Relaxed structures from a DFT study of these cases:
- tetraisopropoxohafnium adsorbed on bare C54-TiSi2(001)
- the reaction Hf(OiPr)4 → Hf(OiPr)3* + OiPr* (with further changes of bonds; Hf(OiPr)4 = tetraisopropoxohafnium) on bare C54-TiSi2(001)
- the reaction Hf(OiPr)4 → C12H27HfO4* + H* (by C-H scission; Hf(OiPr)4 = tetraisopropoxohafnium) on bare C54-TiSi2(001)

They can include metastable forms and reference structures, such as a clean host or a free molecule. Learned potentials proposed many of the starting structures, and made any amorphous part.

A slab (C12H28HfO4Si64Ti32), relaxed in r2SCAN+rVV10 with the first 48 atoms held:
141
Lattice="12.5473 0 0 -1.763 12.492 0 0 0 30" pbc="T T F"
Si 4.962 0.254 6
Ti 2.242 0.781 6
Si 12.07 1.307 6
Si 9.447 1.816 6
Ti 6.727 2.342 6
Si 4.008 2.869 6
Si 1.384 3.377 6
Ti 11.212 3.904 6
Si 8.493 4.43 6
Si 5.869 4.939 6
Ti 3.15 5.465 6
Si 0.43 5.992 6
Si 10.354 6.5 6
Ti 7.634 7.027 6
Si 4.915 7.553 6
Si 2.292 8.062 6
Ti -0.428 8.588 6
Si 9.4 9.115 6
Si 6.776 9.623 6
Ti 4.057 10.15 6
Si 1.338 10.676 6
Si -1.286 11.184 6
Ti 8.542 11.711 6
Si 5.822 12.238 6
Ti 0 0 8.127
Si 9.828 0.527 8.127
Si 7.204 1.035 8.127
Ti 4.485 1.562 8.127
Si 1.765 2.088 8.127
Si 11.689 2.596 8.127
Ti 8.97 3.123 8.127
Si 6.25 3.65 8.127
Si 3.627 4.158 8.127
Ti 0.907 4.684 8.127
Si 10.735 5.211 8.127
Si 8.112 5.719 8.127
Ti 5.392 6.246 8.127
Si 2.673 6.773 8.127
Si 0.049 7.281 8.127
Ti 9.877 7.808 8.127
Si 7.158 8.334 8.127
Si 4.534 8.842 8.127
Ti 1.814 9.369 8.127
Si -0.905 9.896 8.127
Si 9.019 10.404 8.127
Ti 6.299 10.93 8.127
Si 3.58 11.457 8.127
Si 0.956 11.965 8.127
Ti 10.749 1.56 10.241
Si 5.389 2.633 10.249
Si 0.002 3.613 10.247
Ti 7.19 4.686 10.241
Si 7.206 12.001 10.25
Ti 6.283 0.005 10.32
Si 3.575 0.485 10.287
Si 0.948 0.995 10.268
Si 8.021 2.137 10.28
Ti 2.696 3.123 10.329
Si 9.918 4.11 10.28
Si 4.444 5.25 10.268
Si 1.818 5.762 10.288
Ti 11.656 6.241 10.32
Si 8.969 6.738 10.25
Si 6.33 7.231 10.301
Ti 3.608 7.803 10.255
Si 0.88 8.358 10.348
Si 10.787 8.871 10.251
Ti 8.088 9.369 10.346
Si 5.39 9.866 10.25
Si 2.749 10.38 10.347
Ti 0.022 10.935 10.255
Si 9.846 11.507 10.301
Si 11.093 7.715 12.326
Si 5.083 11.02 12.324
Ti 8.465 0.85 12.375
Si 5.802 1.538 12.351
Si 3.23 1.668 12.389
Ti 0.529 2.304 12.389
Ti 4.862 3.942 12.391
Si 2.154 4.576 12.39
Si -0.415 4.707 12.351
Ti 9.474 5.397 12.374
Si 4.177 6.516 12.372
Si 8.577 7.813 12.384
Ti 5.961 8.588 12.426
Si 3.231 8.995 12.437
Si 0.402 9.744 12.438
Ti 10.214 10.149 12.426
Si 7.601 10.927 12.384
Si -0.544 12.221 12.372
Si 11.19 0.38 12.465
Si 10.373 2.749 12.461
Si 7.565 3.498 12.462
Si 6.749 5.865 12.465
Ti 1.318 7.061 12.588
Ti 2.312 11.678 12.588
H 5.271 9.237 14.412
H 10.909 9.506 14.411
O 1.155 7.331 14.558
O 2.481 11.408 14.559
Hf 1.819 9.369 14.833
H 4.92 0.816 14.912
H 0.461 5.436 14.9
H 6.408 7.912 14.958
H 9.773 10.83 14.961
H 11.123 7.023 15.19
H 5.063 11.736 15.161
C 5.667 8.66 15.268
C 10.515 10.083 15.268
H 4.245 7.072 15.416
H -0.609 11.67 15.414
C 0.606 6.354 15.483
C 3.031 12.383 15.486
O 3.341 8.827 15.937
H 6.17 9.392 15.903
H 10.015 9.35 15.905
O 0.294 9.914 15.932
C -0.736 6.813 16.014
C 4.48 7.995 15.969
C -0.844 10.747 15.967
C 4.384 11.933 15.995
H 2.85 0.48 16.206
H 2.552 5.731 16.165
C 3.807 0.142 16.606
H 6.584 0.227 16.614
H 11.375 6.025 16.632
C 1.606 6.079 16.584
H -0.626 7.718 16.613
H 4.29 11.022 16.588
H 1.791 6.982 17.169
H 1.881 11.724 17.186
H 4.196 0.915 17.272
H 1.218 5.305 17.25
H 5.717 7.005 17.437
C 4.833 7.646 17.405
C -1.193 11.095 17.404
H 10.473 11.739 17.439
H 4.009 7.126 17.892
H -0.366 11.612 17.89
H 5.045 8.559 17.966
H -1.407 10.183 17.965

A slab (C12H28HfO4Si64Ti32), relaxed in r2SCAN+rVV10 with the first 48 atoms held:
141
Lattice="12.5473 0 0 -1.763 12.492 0 0 0 30" pbc="T T F"
Si 4.962 0.254 6
Ti 2.242 0.781 6
Si 12.07 1.307 6
Si 9.447 1.816 6
Ti 6.727 2.342 6
Si 4.008 2.869 6
Si 1.384 3.377 6
Ti 11.212 3.904 6
Si 8.493 4.43 6
Si 5.869 4.939 6
Ti 3.15 5.465 6
Si 0.43 5.992 6
Si 10.354 6.5 6
Ti 7.634 7.027 6
Si 4.915 7.553 6
Si 2.292 8.062 6
Ti -0.428 8.588 6
Si 9.4 9.115 6
Si 6.776 9.623 6
Ti 4.057 10.15 6
Si 1.338 10.676 6
Si -1.286 11.184 6
Ti 8.542 11.711 6
Si 5.822 12.238 6
Ti 0 0 8.127
Si 9.828 0.527 8.127
Si 7.204 1.035 8.127
Ti 4.485 1.562 8.127
Si 1.765 2.088 8.127
Si 11.689 2.596 8.127
Ti 8.97 3.123 8.127
Si 6.25 3.65 8.127
Si 3.627 4.158 8.127
Ti 0.907 4.684 8.127
Si 10.735 5.211 8.127
Si 8.112 5.719 8.127
Ti 5.392 6.246 8.127
Si 2.673 6.773 8.127
Si 0.049 7.281 8.127
Ti 9.877 7.808 8.127
Si 7.158 8.334 8.127
Si 4.534 8.842 8.127
Ti 1.814 9.369 8.127
Si -0.905 9.896 8.127
Si 9.019 10.404 8.127
Ti 6.299 10.93 8.127
Si 3.58 11.457 8.127
Si 0.956 11.965 8.127
Si 8.066 2.046 10.241
Ti 11.656 6.243 10.243
Si 6.291 7.321 10.245
Si 0.914 8.296 10.243
Ti 8.095 9.372 10.245
Si 9.876 11.427 10.249
Si 3.548 0.554 10.346
Si 0.912 1.066 10.258
Ti 10.758 1.562 10.345
Ti 2.693 3.129 10.252
Si -0.028 3.694 10.303
Si 9.879 4.184 10.252
Ti 7.192 4.689 10.326
Si 4.484 5.17 10.286
Si 1.852 5.682 10.266
Si 8.93 6.821 10.28
Ti 3.6 7.81 10.325
Si 10.821 8.795 10.282
Si 5.35 9.937 10.266
Si 2.72 10.451 10.283
Ti 0.013 10.93 10.326
Si 7.232 11.919 10.303
Ti 4.509 12.489 10.256
Si 5.417 2.572 10.351
Si 7.744 3.189 12.304
Si 6.713 6.237 12.347
Si 0.467 9.376 12.343
Si -0.555 12.399 12.341
Si 11.225 0.009 12.382
Ti 8.609 0.772 12.434
Si 5.896 1.186 12.446
Si 3.075 1.944 12.434
Ti 0.36 2.352 12.44
Si 10.278 3.108 12.389
Si 2.155 4.427 12.363
Ti 9.367 5.524 12.367
Si 4.141 6.36 12.384
Ti 1.426 6.988 12.385
Ti 5.771 8.631 12.383
Si 3.046 9.261 12.377
Ti 10.377 10.089 12.373
Si 5.054 11.192 12.366
Si -0.453 5.06 12.46
Si 11.257 7.426 12.466
Si 8.483 8.185 12.468
Si 7.65 10.552 12.467
Ti 4.971 3.869 12.586
Ti 2.241 11.76 12.583
H 0.729 3.188 14.6
O 5.157 3.618 14.559
O 2.078 12.019 14.556
H 8.147 0.018 14.69
H 0.623 1.368 14.659
Hf 4.468 1.579 14.844
H 8.273 1.827 14.76
H 7.707 4.389 14.77
H 1.102 10.23 14.754
H 5.513 5.58 15.012
C 0.554 2.302 15.235
C 8.333 0.895 15.335
C 1.552 10.98 15.418
C 5.676 4.605 15.486
H 3.461 9.989 15.502
H 12.093 2.376 15.648
H 9.339 0.806 15.748
C 7.161 4.415 15.718
H -0.321 11.994 15.737
O 2.894 2.068 15.884
O 5.991 1.123 15.976
C 2.684 10.338 16.186
H 7.355 3.487 16.253
H 7.55 5.247 16.31
C 0.469 11.521 16.323
C 1.597 2.304 16.357
C 7.289 0.895 16.456
H 1.701 4.457 16.463
H 3.845 4.741 16.603
H 5.414 11.236 16.582
C 4.9 4.555 16.783
H 2.311 9.482 16.754
H 0.03 10.699 16.892
H 3.121 11.056 16.88
H 1.335 1.486 17.043
H 0.878 12.252 17.022
H 7.543 1.716 17.144
C 1.519 3.611 17.13
C 5.6 12.086 17.241
H 5.005 3.577 17.261
H 5.279 5.316 17.469
H 0.525 3.73 17.565
H 6.591 11.969 17.684
H 2.255 3.63 17.933
H 4.86 12.079 18.042

A slab (C12H28HfO4Si64Ti32), relaxed in r2SCAN+rVV10 with the first 48 atoms held:
141
Lattice="12.5473 0 0 -1.763 12.492 0 0 0 30" pbc="T T F"
Si 4.962 0.254 6
Ti 2.242 0.781 6
Si 12.07 1.307 6
Si 9.447 1.816 6
Ti 6.727 2.342 6
Si 4.008 2.869 6
Si 1.384 3.377 6
Ti 11.212 3.904 6
Si 8.493 4.43 6
Si 5.869 4.939 6
Ti 3.15 5.465 6
Si 0.43 5.992 6
Si 10.354 6.5 6
Ti 7.634 7.027 6
Si 4.915 7.553 6
Si 2.292 8.062 6
Ti -0.428 8.588 6
Si 9.4 9.115 6
Si 6.776 9.623 6
Ti 4.057 10.15 6
Si 1.338 10.676 6
Si -1.286 11.184 6
Ti 8.542 11.711 6
Si 5.822 12.238 6
Ti 0 0 8.127
Si 9.828 0.527 8.127
Si 7.204 1.035 8.127
Ti 4.485 1.562 8.127
Si 1.765 2.088 8.127
Si 11.689 2.596 8.127
Ti 8.97 3.123 8.127
Si 6.25 3.65 8.127
Si 3.627 4.158 8.127
Ti 0.907 4.684 8.127
Si 10.735 5.211 8.127
Si 8.112 5.719 8.127
Ti 5.392 6.246 8.127
Si 2.673 6.773 8.127
Si 0.049 7.281 8.127
Ti 9.877 7.808 8.127
Si 7.158 8.334 8.127
Si 4.534 8.842 8.127
Ti 1.814 9.369 8.127
Si -0.905 9.896 8.127
Si 9.019 10.404 8.127
Ti 6.299 10.93 8.127
Si 3.58 11.457 8.127
Si 0.956 11.965 8.127
Ti 10.75 1.559 10.245
Si 5.391 2.633 10.247
Si 0.005 3.611 10.245
Ti 7.191 4.684 10.242
Si 8.972 6.74 10.25
Si 5.388 9.868 10.249
Ti 6.285 0 10.331
Si 3.575 0.491 10.283
Si 0.944 0.997 10.266
Si 8.022 2.134 10.279
Ti 2.696 3.125 10.314
Si 9.917 4.109 10.278
Si 4.446 5.249 10.268
Si 1.812 5.766 10.29
Ti 11.655 6.242 10.326
Si 6.329 7.229 10.294
Ti 3.609 7.804 10.258
Si 10.787 8.873 10.252
Ti 8.088 9.367 10.348
Si 2.748 10.375 10.35
Ti 0.025 10.935 10.253
Si 9.849 11.506 10.303
Si 7.209 11.994 10.253
Si 0.882 8.357 10.358
Si 5.794 1.538 12.35
Si -0.39 4.709 12.342
Si 11.098 7.728 12.331
Si 5.089 11 12.344
Ti 8.456 0.84 12.371
Si 3.223 1.688 12.377
Ti 0.522 2.302 12.385
Ti 4.87 3.941 12.389
Si 2.177 4.571 12.375
Ti 9.481 5.402 12.366
Si 4.163 6.509 12.37
Si 8.57 7.811 12.388
Ti 5.96 8.575 12.403
Si 3.238 9.005 12.447
Si 0.384 9.746 12.439
Ti 10.226 10.156 12.429
Si 7.607 10.918 12.393
Si -0.537 12.226 12.362
Si 11.178 0.382 12.472
Si 10.354 2.754 12.46
Si 7.587 3.492 12.457
Si 6.754 5.869 12.465
Ti 1.333 7.05 12.61
Ti 2.288 11.689 12.564
H 5.336 8.13 14.499
O 2.415 11.455 14.545
O 1.206 7.343 14.569
H 10.487 9.276 14.612
Hf 1.797 9.425 14.835
H 4.667 0.919 14.897
H 10.646 11.063 14.885
H 11.749 5.46 15.016
H 1.562 4.695 15.246
H 4.938 12.028 15.177
H 5.779 9.648 15.371
C 10.441 10.092 15.353
H 11.288 7.109 15.467
C 5.618 8.574 15.472
C 2.853 12.481 15.475
C -0.634 6.259 15.744
C 0.831 6.652 15.781
H 6.537 8.092 15.811
H 9.431 10.109 15.767
O 0.23 9.772 15.927
C 1.736 5.458 16.008
H 2.785 5.753 15.961
O 3.278 8.915 15.988
C 4.232 12.152 16.003
H 2.608 0.373 16.129
H 4.28 7.192 16.396
C 4.454 8.278 16.416
C -1.071 9.822 16.447
C 3.583 0.152 16.567
H 6.351 0.471 16.642
H 0.981 7.368 16.599
H 4.206 11.228 16.58
H 11.599 5.895 16.725
H 11.251 8.841 16.891
H 1.537 5.02 16.989
H -1.014 11.87 17.134
H 3.866 0.976 17.225
H 1.733 11.734 17.163
C -1.164 10.871 17.546
C 4.776 8.679 17.849
H 5.032 9.738 17.908
H 10.401 10.837 18.022
H 5.62 8.1 18.229
H -0.403 10.691 18.306
H 3.912 8.497 18.489

A slab (C12H28HfO4Si64Ti32), relaxed in r2SCAN+rVV10 with the first 48 atoms held:
141
Lattice="12.5473 0 0 -1.763 12.492 0 0 0 30" pbc="T T F"
Si 4.962 0.254 6
Ti 2.242 0.781 6
Si 12.07 1.307 6
Si 9.447 1.816 6
Ti 6.727 2.342 6
Si 4.008 2.869 6
Si 1.384 3.377 6
Ti 11.212 3.904 6
Si 8.493 4.43 6
Si 5.869 4.939 6
Ti 3.15 5.465 6
Si 0.43 5.992 6
Si 10.354 6.5 6
Ti 7.634 7.027 6
Si 4.915 7.553 6
Si 2.292 8.062 6
Ti -0.428 8.588 6
Si 9.4 9.115 6
Si 6.776 9.623 6
Ti 4.057 10.15 6
Si 1.338 10.676 6
Si -1.286 11.184 6
Ti 8.542 11.711 6
Si 5.822 12.238 6
Ti 0 0 8.127
Si 9.828 0.527 8.127
Si 7.204 1.035 8.127
Ti 4.485 1.562 8.127
Si 1.765 2.088 8.127
Si 11.689 2.596 8.127
Ti 8.97 3.123 8.127
Si 6.25 3.65 8.127
Si 3.627 4.158 8.127
Ti 0.907 4.684 8.127
Si 10.735 5.211 8.127
Si 8.112 5.719 8.127
Ti 5.392 6.246 8.127
Si 2.673 6.773 8.127
Si 0.049 7.281 8.127
Ti 9.877 7.808 8.127
Si 7.158 8.334 8.127
Si 4.534 8.842 8.127
Ti 1.814 9.369 8.127
Si -0.905 9.896 8.127
Si 9.019 10.404 8.127
Ti 6.299 10.93 8.127
Si 3.58 11.457 8.127
Si 0.956 11.965 8.127
Ti 6.283 0.001 10.242
Si 8.066 2.054 10.249
Ti 8.08 9.366 10.243
Si 2.715 10.444 10.242
Si 9.883 11.42 10.247
Si 3.538 0.563 10.264
Si 0.908 1.079 10.286
Ti 10.749 1.559 10.322
Si 5.42 2.547 10.294
Ti 2.699 3.121 10.258
Si -0.027 3.675 10.348
Si 9.882 4.186 10.257
Ti 7.18 4.684 10.346
Si 4.477 5.188 10.254
Si 1.839 5.697 10.348
Ti 11.662 6.251 10.253
Si 8.943 6.818 10.306
Si 6.301 7.311 10.251
Ti 3.615 7.808 10.33
Si 0.904 8.294 10.283
Si 10.823 8.805 10.267
Si 5.354 9.942 10.281
Ti 0.025 10.933 10.321
Si 7.247 11.917 10.281
Si 10.186 3.027 12.338
Si 3.153 9.36 12.341
Si 11.211 0.016 12.352
Ti 8.571 0.721 12.374
Si 3.249 1.815 12.361
Si 7.656 3.129 12.38
Ti 5.044 3.89 12.407
Si 2.316 4.333 12.44
Si -0.516 5.059 12.434
Ti 9.327 5.471 12.441
Si 6.703 6.233 12.387
Si 4.18 6.325 12.354
Si 11.118 7.547 12.365
Ti 5.791 8.647 12.374
Si 0.572 9.492 12.374
Ti 10.395 10.11 12.388
Ti 2.203 11.749 12.384
Si -0.52 12.376 12.38
Si 5.841 1.187 12.461
Si 8.516 8.187 12.464
Si 7.681 10.555 12.461
Si 4.918 11.31 12.465
Ti 0.434 2.39 12.586
Ti 1.38 6.993 12.578
H 4.405 3.368 14.441
O 0.284 2.643 14.554
H 9.59 4.512 14.639
O 1.507 6.749 14.552
H 9.708 6.329 14.676
H 12.081 0.759 14.829
Hf 0.864 4.712 14.848
H 2.293 8.624 14.794
H 4.859 4.941 15.217
C 9.516 5.416 15.263
C 4.711 3.872 15.377
C 1.957 7.805 15.441
C -0.123 1.589 15.459
H 1.892 0.845 15.612
H 3.925 6.955 15.643
H -0.044 8.572 15.636
H 10.457 2.429 15.708
H 5.644 3.419 15.717
H 8.502 5.471 15.663
O -0.7 5.154 15.923
O 2.38 4.22 15.967
C 1.067 1.122 16.271
C 11.272 2.043 16.326
C 3.125 7.339 16.28
C 0.792 8.283 16.277
H 3.417 2.524 16.398
C 3.58 3.611 16.372
C 10.54 5.333 16.398
H 10.626 7.469 16.709
H 0.791 0.249 16.867
H 10.895 1.198 16.906
H 1.399 1.914 16.945
H 0.46 7.49 16.947
H 3.517 8.179 16.858
H 1.088 9.147 16.877
H 11.595 2.824 17.015
H 10.278 4.455 17.005
H 2.815 6.551 16.965
C 10.443 6.563 17.288
H 9.446 6.629 17.728
C 3.964 4.066 17.773
H 4.247 5.12 17.776
H 4.808 3.483 18.144
H 11.174 6.509 18.095
H 3.122 3.93 18.454

A slab (C12H28HfO4Si64Ti32), relaxed in r2SCAN+rVV10 with the first 48 atoms held:
141
Lattice="12.5473 0 0 -1.763 12.492 0 0 0 30" pbc="T T F"
Si 4.962 0.254 6
Ti 2.242 0.781 6
Si 12.07 1.307 6
Si 9.447 1.816 6
Ti 6.727 2.342 6
Si 4.008 2.869 6
Si 1.384 3.377 6
Ti 11.212 3.904 6
Si 8.493 4.43 6
Si 5.869 4.939 6
Ti 3.15 5.465 6
Si 0.43 5.992 6
Si 10.354 6.5 6
Ti 7.634 7.027 6
Si 4.915 7.553 6
Si 2.292 8.062 6
Ti -0.428 8.588 6
Si 9.4 9.115 6
Si 6.776 9.623 6
Ti 4.057 10.15 6
Si 1.338 10.676 6
Si -1.286 11.184 6
Ti 8.542 11.711 6
Si 5.822 12.238 6
Ti 0 0 8.127
Si 9.828 0.527 8.127
Si 7.204 1.035 8.127
Ti 4.485 1.562 8.127
Si 1.765 2.088 8.127
Si 11.689 2.596 8.127
Ti 8.97 3.123 8.127
Si 6.25 3.65 8.127
Si 3.627 4.158 8.127
Ti 0.907 4.684 8.127
Si 10.735 5.211 8.127
Si 8.112 5.719 8.127
Ti 5.392 6.246 8.127
Si 2.673 6.773 8.127
Si 0.049 7.281 8.127
Ti 9.877 7.808 8.127
Si 7.158 8.334 8.127
Si 4.534 8.842 8.127
Ti 1.814 9.369 8.127
Si -0.905 9.896 8.127
Si 9.019 10.404 8.127
Ti 6.299 10.93 8.127
Si 3.58 11.457 8.127
Si 0.956 11.965 8.127
Si 10.831 8.84 10.242
Ti 8.084 9.389 10.235
Si 9.854 11.439 10.246
Ti 4.518 12.49 10.237
Si 3.548 0.547 10.273
Si 0.925 1.037 10.268
Ti 10.752 1.556 10.328
Si 8.042 2.063 10.252
Si 5.419 2.562 10.328
Ti 2.696 3.115 10.26
Si -0.029 3.646 10.254
Si 9.876 4.164 10.254
Ti 7.195 4.694 10.339
Si 4.481 5.18 10.328
Ti 11.642 6.248 10.303
Si 8.934 6.843 10.275
Si 6.297 7.333 10.252
Ti 3.611 7.81 10.296
Si 0.905 8.28 10.3
Si 5.35 9.945 10.292
Si 2.733 10.416 10.256
Ti 0.028 10.921 10.315
Si 7.245 11.929 10.285
Si 1.848 5.693 10.356
Si -0.367 4.816 12.338
Ti 9.343 5.497 12.334
Si 11.017 7.648 12.339
Si 3.131 9.276 12.348
Si 11.265 0.072 12.369
Ti 8.571 0.747 12.388
Si 5.841 1.156 12.443
Si 3.145 1.768 12.363
Ti 0.363 2.324 12.397
Si 10.205 3.051 12.401
Si 7.692 3.184 12.364
Si 6.738 6.252 12.368
Si 4.161 6.462 12.386
Ti 5.831 8.663 12.41
Si 0.563 9.475 12.381
Ti 10.399 10.15 12.377
Si 7.691 10.604 12.437
Si 4.937 11.282 12.449
Ti 2.211 11.716 12.396
Si -0.495 12.367 12.388
Si 2.216 4.266 12.467
Si 8.504 8.21 12.468
Ti 4.942 3.831 12.587
Ti 1.417 6.989 12.623
H 5.351 8.132 14.458
O 4.867 3.996 14.578
O 1.526 6.734 14.581
H 0.317 3.11 14.779
Hf 3.267 5.412 14.782
H 4.655 1.324 15.04
H 11.298 7.028 14.988
H 6.523 2.928 15.137
H 0.209 9.042 15.232
H -0.615 5.415 15.343
H 1.494 1.893 15.369
C 5.56 3.211 15.584
O 4.336 6.823 15.639
H 7.017 6.777 15.613
C 5.189 7.917 15.555
H 3.658 9.43 15.601
C 0.699 2.581 15.668
C -0.636 6.451 15.687
C 0.764 7.031 15.776
C 4.767 1.965 15.915
C 0.734 8.522 16.037
H -0.124 2.008 16.1
O 2.292 4.346 16.091
C 6.554 7.61 16.144
H 7.211 8.477 16.053
H 1.743 8.924 16.112
H 5.252 10.004 16.1
C 4.559 9.162 16.153
H 3.779 2.25 16.272
H 6.362 4.96 16.566
H 1.295 6.54 16.6
H 5.277 1.395 16.696
C 1.232 3.616 16.657
H 11.431 6.487 16.668
C 5.808 4.059 16.815
H 0.42 4.318 16.889
H 0.21 8.721 16.974
H 6.45 7.347 17.2
H 4.297 8.978 17.198
H 4.862 4.348 17.28
H 6.383 3.484 17.543
H 2.406 2.191 17.803
C 1.665 2.974 17.969
H 0.805 2.528 18.473
H 2.1 3.728 18.626

A slab (C12H28HfO4Si64Ti32), relaxed in r2SCAN+rVV10 with the first 48 atoms held:
141
Lattice="12.5473 0 0 -1.763 12.492 0 0 0 30" pbc="T T F"
Si 4.962 0.254 6
Ti 2.242 0.781 6
Si 12.07 1.307 6
Si 9.447 1.816 6
Ti 6.727 2.342 6
Si 4.008 2.869 6
Si 1.384 3.377 6
Ti 11.212 3.904 6
Si 8.493 4.43 6
Si 5.869 4.939 6
Ti 3.15 5.465 6
Si 0.43 5.992 6
Si 10.354 6.5 6
Ti 7.634 7.027 6
Si 4.915 7.553 6
Si 2.292 8.062 6
Ti -0.428 8.588 6
Si 9.4 9.115 6
Si 6.776 9.623 6
Ti 4.057 10.15 6
Si 1.338 10.676 6
Si -1.286 11.184 6
Ti 8.542 11.711 6
Si 5.822 12.238 6
Ti 0 0 8.127
Si 9.828 0.527 8.127
Si 7.204 1.035 8.127
Ti 4.485 1.562 8.127
Si 1.765 2.088 8.127
Si 11.689 2.596 8.127
Ti 8.97 3.123 8.127
Si 6.25 3.65 8.127
Si 3.627 4.158 8.127
Ti 0.907 4.684 8.127
Si 10.735 5.211 8.127
Si 8.112 5.719 8.127
Ti 5.392 6.246 8.127
Si 2.673 6.773 8.127
Si 0.049 7.281 8.127
Ti 9.877 7.808 8.127
Si 7.158 8.334 8.127
Si 4.534 8.842 8.127
Ti 1.814 9.369 8.127
Si -0.905 9.896 8.127
Si 9.019 10.404 8.127
Ti 6.299 10.93 8.127
Si 3.58 11.457 8.127
Si 0.956 11.965 8.127
Si 0.895 1.08 10.242
Ti 2.695 3.124 10.242
Si 4.496 5.17 10.244
Ti -0.874 6.247 10.243
Si 0.892 8.313 10.25
Ti 8.09 9.369 10.237
Ti 4.502 12.489 10.24
Si 3.539 0.575 10.277
Ti 10.765 1.568 10.304
Si 8.058 2.054 10.277
Si 5.436 2.549 10.277
Si -0.044 3.7 10.277
Si 9.882 4.19 10.269
Ti 7.178 4.674 10.309
Si 1.854 5.672 10.277
Si 8.939 6.799 10.301
Si 6.302 7.328 10.28
Si 10.809 8.817 10.347
Si 5.369 9.916 10.345
Si 2.738 10.421 10.251
Si 9.871 11.415 10.285
Si 7.237 11.943 10.3
Ti 3.595 7.803 10.35
Ti 0.033 10.935 10.352
Si 11.305 0.14 12.349
Si 6.645 6.119 12.339
Si 1.321 0.022 12.359
Si 5.784 1.226 12.412
Ti 0.387 2.4 12.385
Si 10.246 3.033 12.364
Si 7.7 3.204 12.38
Ti 5.01 3.853 12.386
Si 2.251 4.324 12.45
Si -0.399 5.023 12.422
Si 4.081 6.235 12.362
Ti 1.441 6.993 12.364
Si 8.557 8.133 12.395
Si 3.086 9.328 12.378
Si 0.537 9.403 12.375
Si 7.628 10.617 12.385
Ti 2.189 11.744 12.363
Ti 8.563 0.733 12.464
Si 3.146 1.932 12.454
Ti 9.366 5.495 12.453
Si 11.239 7.404 12.474
Si 4.927 11.312 12.459
Ti 5.878 8.614 12.614
Ti 10.302 10.125 12.615
H 8.487 6.065 14.371
H 9.698 0.738 14.588
O 6.1 8.632 14.598
O 10.124 10.118 14.595
H 7.896 0.42 14.671
H 4.254 7.763 14.8
H -0.615 11.07 14.755
Hf 8.079 9.441 14.879
H 9.842 4.975 14.95
C 8.798 0.741 15.223
C 9.039 5.665 15.243
C -1.371 10.646 15.433
H 5.958 6.112 15.459
H 10.531 7.156 15.547
C 5.078 8.075 15.46
H 8.637 1.763 15.572
H -0.351 8.753 15.562
H 11.923 0.032 15.691
H 8.294 5.1 15.807
H 4.209 10.006 15.815
O 7.525 10.975 15.932
C 9.59 6.855 16.027
O 8.696 7.943 15.97
C 5.607 6.854 16.181
C -0.733 9.529 16.229
C 10.639 11.759 16.305
C 4.568 9.151 16.391
C 7.244 12.268 16.39
H 4.81 6.404 16.777
H 6.438 7.121 16.835
H 0.1 9.919 16.818
H 5.134 11.988 16.762
H 11.084 9.086 16.908
H -1.091 12.224 16.861
H 9.876 0.132 16.962
H 3.746 8.766 16.998
H 9.909 11.367 17.016
H 5.366 9.489 17.054
C 6.033 12.272 17.311
H 10.555 5.636 17.528
C 9.855 6.473 17.473
H 7.646 0.776 17.731
H 8.92 6.178 17.956
H 10.275 7.313 18.026
H 6.178 11.569 18.133
